Relaxed structures: Pb(001) on C-ended W2C(110) (ζ-Fe2N structure)

The metal film is strained to fit the substrate, and the learned potential PET-MAD placed it. DFT then relaxed the substrate's upper half and the film's two nearest planes, with the rest of the film rigid.

The strained film alone (24 Pb atoms), relaxed in r2SCAN+rVV10:
24
Lattice="0 -5.1952 0 15.3576 0 0 0 0 30.8115" pbc="T T F"
Pb 1.511 -4.359 18.001
Pb 6.658 -4.329 18.016
Pb 11.766 -4.348 17.992
Pb 14.321 -2.057 18.026
Pb 4.076 -2.026 18.021
Pb 9.161 -2.041 17.996
Pb 4.069 -4.551 20.2
Pb 9.215 -4.563 20.191
Pb 14.315 -4.571 20.205
Pb 1.518 -1.821 20.208
Pb 6.633 -1.808 20.202
Pb 11.751 -1.837 20.193
Pb 1.516 -4.486 22.708
Pb 6.636 -4.486 22.708
Pb 11.755 -4.486 22.708
Pb 4.076 -1.889 22.708
Pb 9.195 -1.889 22.708
Pb 14.315 -1.889 22.708
Pb 4.076 -4.486 25.185
Pb 9.195 -4.486 25.185
Pb 14.315 -4.486 25.185
Pb 1.516 -1.889 25.185
Pb 6.636 -1.889 25.185
Pb 11.755 -1.889 25.185

The substrate's slab alone (24 C and 48 W atoms), relaxed in r2SCAN+rVV10:
72
Lattice="0 -5.1952 0 15.3576 0 0 0 0 30.8115" pbc="T T F"
C 3.2 -4.058 5.502
C 10.879 -4.058 5.502
C 7.039 -3.735 5.5
C 14.717 -3.735 5.5
W 5.256 -4.722 5.757
W 12.934 -4.722 5.757
W 1.415 -3.071 5.757
W 9.094 -3.071 5.757
W 6.268 -2.126 6.526
W 13.947 -2.126 6.526
W 2.428 -0.471 6.526
W 10.107 -0.471 6.526
W 0.01 -4.768 7.279
W 7.689 -4.768 7.279
W 3.85 -3.025 7.279
W 11.529 -3.025 7.279
W 1.103 -2.272 8.242
W 8.781 -2.272 8.242
W 4.942 -0.327 8.243
W 12.62 -0.327 8.243
C 3.019 -1.313 8.284
C 6.859 -1.285 8.284
C 10.698 -1.313 8.284
C 14.537 -1.285 8.284
W 2.243 -4.761 9.183
W 9.921 -4.761 9.183
W 6.082 -3.032 9.183
W 13.761 -3.032 9.183
W 3.537 -2.176 10.085
W 11.216 -2.176 10.085
W 7.377 -0.422 10.085
W 15.056 -0.422 10.085
W 4.701 -4.753 11.025
W 12.38 -4.753 11.025
C 2.791 -3.893 11.03
C 6.631 -3.9 11.03
C 10.47 -3.893 11.03
C 14.309 -3.9 11.03
W 0.862 -3.04 11.025
W 8.541 -3.04 11.025
W 5.87 -2.195 12.017
W 13.548 -2.195 12.017
C 0.125 -1.329 11.958
C 3.964 -1.269 11.958
C 7.804 -1.329 11.958
C 11.643 -1.269 11.958
W 2.03 -0.403 12.017
W 9.709 -0.403 12.017
W 7.099 -4.777 12.895
W 14.778 -4.777 12.895
W 3.259 -3.017 12.895
W 10.938 -3.017 12.895
W 0.534 -2.228 13.841
W 8.213 -2.228 13.841
W 4.373 -0.37 13.841
W 12.052 -0.37 13.841
W 1.724 -4.733 14.611
W 9.402 -4.733 14.611
W 5.563 -3.06 14.611
W 13.242 -3.06 14.611
C 3.64 -3.889 14.904
C 7.479 -3.904 14.904
C 11.319 -3.889 14.904
C 15.158 -3.904 14.904
W 3.026 -2.021 15.45
W 10.705 -2.021 15.45
W 6.865 -0.578 15.449
W 14.544 -0.578 15.449
C 4.966 -1.384 15.752
C 12.645 -1.384 15.752
C 1.126 -1.214 15.752
C 8.805 -1.214 15.752

The strained film alone (24 Pb atoms), relaxed in r2SCAN+rVV10:
24
Lattice="0 -5.1952 0 15.3576 0 0 0 0 30.8115" pbc="T T F"
Pb 1.373 -4.156 18.286
Pb 6.492 -4.156 18.286
Pb 11.611 -4.156 18.286
Pb 3.933 -1.558 18.286
Pb 9.052 -1.558 18.286
Pb 14.171 -1.558 18.286
Pb 3.933 -4.157 20.476
Pb 9.052 -4.157 20.476
Pb 14.171 -4.157 20.476
Pb 1.373 -1.559 20.476
Pb 6.492 -1.559 20.476
Pb 11.612 -1.559 20.476
Pb 1.372 -4.155 22.964
Pb 6.492 -4.155 22.964
Pb 11.611 -4.155 22.964
Pb 3.932 -1.557 22.964
Pb 9.051 -1.557 22.964
Pb 14.17 -1.557 22.964
Pb 3.932 -4.155 25.441
Pb 9.051 -4.155 25.441
Pb 14.17 -4.155 25.441
Pb 1.372 -1.557 25.441
Pb 6.492 -1.557 25.441
Pb 11.611 -1.557 25.441
